Relaxed surfaces of Hf2Ir2SnMgAlLi (R3m)

Miller indices refer to the conventional cell with roughly a = 4.5 Å, c = 22.2 Å. A slab's termination, or an adsorbate's site, needn't be the most stable one. Unless it was free, the lattice is the bulk crystal's, which may come from another functional.

A (0001) slab (2 Al, 4 Hf, 4 Ir, 2 Li, 2 Mg and 2 Sn atoms), relaxed in r2SCAN with the first 6 atoms held:
16
Lattice="4.5189 0 0 -2.2595 3.9135 0 0 0 29.0075" pbc="T T F"
Al 0 2.609 12.261
Ir 0 0 13.047
Hf 2.259 1.305 14.08
Li 0 2.609 14.928
Sn 0 0 15.85
Ir 2.259 1.305 16.921
Li 0 0 7.402
Sn 2.259 1.305 8.514
Ir 0 2.609 9.541
Hf 0 0 10.3
Mg 2.259 1.305 11.351
Hf 0 2.609 17.745
Mg 0 0 18.756
Al 2.259 1.305 19.854
Ir 0 2.609 20.442
Hf 0 0 21.49

A (11-20) slab (5 Al, 10 Hf, 10 Ir, 5 Li, 5 Mg and 5 Sn atoms), relaxed in r2SCAN:
40
Lattice="7.827 0 0 2.609 7.4279 0 0 0 24.0379" pbc="T T F"
Li 9.053 3.52 5.627
Mg 4.852 0.787 6.401
Sn 7.9 5.553 7.331
Hf 7.839 0.07 7.517
Al 2.571 1.907 7.561
Hf 5.273 3.658 7.634
Ir 5.311 6.692 7.689
Ir 7.872 2.742 7.754
Hf 4.096 0.117 9.636
Hf 1.468 3.878 9.663
Li 6.687 4.714 9.743
Mg 1.392 1.071 9.814
Al 6.586 1.955 9.774
Ir 4.056 2.83 9.821
Sn 4.014 5.595 9.769
Ir 9.293 6.691 9.759
Hf 0.102 0.061 12.019
Mg 5.259 1.062 12.019
Al 2.682 2.015 12.019
Ir 7.964 2.797 12.019
Hf 5.381 3.85 12.019
Li 2.713 4.631 12.019
Sn 7.953 5.59 12.019
Ir 5.374 6.712 12.019
Mg 1.392 1.071 14.224
Ir 4.056 2.83 14.217
Al 6.586 1.955 14.264
Li 6.687 4.714 14.295
Sn 4.014 5.595 14.269
Ir 9.293 6.691 14.279
Hf 4.096 0.117 14.402
Hf 1.468 3.878 14.375
Ir 7.872 2.742 16.284
Ir 5.311 6.692 16.349
Hf 5.273 3.658 16.404
Hf 7.839 0.07 16.52
Al 2.571 1.907 16.477
Sn 7.9 5.553 16.707
Mg 4.852 0.787 17.636
Li 9.053 3.52 18.411

A (01-12) slab (3 Al, 6 Hf, 6 Ir, 3 Li, 3 Mg and 3 Sn atoms), relaxed in r2SCAN with the first 8 atoms held:
24
Lattice="4.5189 0 0 0 7.8727 0 0 0 25.1823" pbc="T T F"
Hf 0 2.669 11.208
Hf 2.259 6.561 11.192
Ir 2.259 1.263 12.097
Ir 0 5.35 12.15
Sn 2.259 3.908 13.026
Al 0 0.089 13.067
Li 0 2.605 13.951
Mg 2.259 6.652 13.99
Hf 0 0.085 7.491
Hf 2.259 3.841 7.585
Ir 0 2.558 8.522
Ir 2.259 6.681 8.508
Al 2.259 1.351 9.219
Sn 0 5.236 9.188
Mg 0 0.077 10.293
Li 2.259 3.897 10.292
Hf 0 5.255 14.905
Hf 2.259 1.379 14.973
Ir 0 7.797 15.776
Ir 2.259 4.099 15.869
Al 2.259 6.649 16.548
Sn 0 2.606 16.718
Mg 0 5.328 17.699
Li 2.259 1.356 17.877

A (01-18) slab (5 Al, 10 Hf, 10 Ir, 5 Li, 5 Mg and 5 Sn atoms), relaxed in r2SCAN with the first 8 atoms held:
40
Lattice="4.5189 0 0 0 12.8095 0 0 0 24.2077" pbc="T T F"
Ir 0 8.006 12.039
Sn 2.259 0.01 12.053
Hf 2.259 3.235 12.084
Hf 2.259 9.668 12.123
Li 0 11.222 12.058
Ir 0 1.694 12.169
Mg 0 4.886 12.154
Al 2.259 6.487 12.154
Li 0 6.474 5.821
Mg 0 11.766 6.648
Sn 2.259 6.39 7.376
Hf 2.259 9.706 7.598
Al 2.259 0.242 7.709
Hf 2.259 3.301 7.65
Ir 0 1.546 7.752
Ir 0 8.187 7.874
Hf 0 6.347 9.709
Sn 0 3.224 9.809
Al 0 9.723 9.835
Ir 2.259 11.18 9.815
Hf 0 12.772 9.777
Li 2.259 1.625 9.895
Ir 2.259 4.815 9.891
Mg 2.259 8.039 9.866
Mg 2.259 1.725 14.341
Ir 2.259 4.775 14.276
Sn 0 9.677 14.317
Al 0 3.34 14.433
Li 2.259 7.988 14.354
Ir 2.259 11.276 14.407
Hf 0 12.795 14.438
Hf 0 6.419 14.489
Ir 0 1.695 16.386
Ir 0 8.144 16.46
Al 2.259 0.232 16.553
Hf 2.259 3.429 16.557
Hf 2.259 9.715 16.578
Sn 2.259 6.489 16.806
Mg 0 11.846 17.619
Li 0 5.969 18.213

A (01-18) slab (5 Al, 10 Hf, 10 Ir, 5 Li, 5 Mg and 5 Sn atoms), relaxed in r2SCAN with the first 8 atoms held:
40
Lattice="4.5189 0 0 0 12.8095 0 0 0 24.2077" pbc="T T F"
Ir 0 8.006 12.039
Sn 2.259 0.01 12.053
Hf 2.259 3.235 12.084
Hf 2.259 9.668 12.123
Li 0 11.222 12.058
Ir 0 1.694 12.169
Mg 0 4.886 12.154
Al 2.259 6.487 12.154
Li 0 6.194 5.908
Mg 0 11.789 6.589
Sn 2.259 6.417 7.39
Hf 2.259 9.743 7.603
Al 2.259 0.228 7.689
Hf 2.259 3.293 7.652
Ir 0 1.555 7.752
Ir 0 8.177 7.845
Hf 0 6.363 9.711
Sn 0 3.228 9.811
Al 0 9.718 9.823
Ir 2.259 11.166 9.825
Hf 0 12.761 9.768
Li 2.259 1.614 9.888
Ir 2.259 4.822 9.893
Mg 2.259 8.051 9.861
Mg 2.259 1.715 14.345
Ir 2.259 4.778 14.284
Sn 0 9.671 14.321
Al 0 3.333 14.433
Li 2.259 7.988 14.363
Ir 2.259 11.271 14.4
Hf 0 12.788 14.445
Hf 0 6.417 14.497
Ir 0 1.691 16.381
Ir 0 8.143 16.468
Al 2.259 0.249 16.577
Hf 2.259 3.422 16.559
Hf 2.259 9.735 16.578
Sn 2.259 6.501 16.804
Mg 0 11.83 17.637
Li 0 5.993 18.231
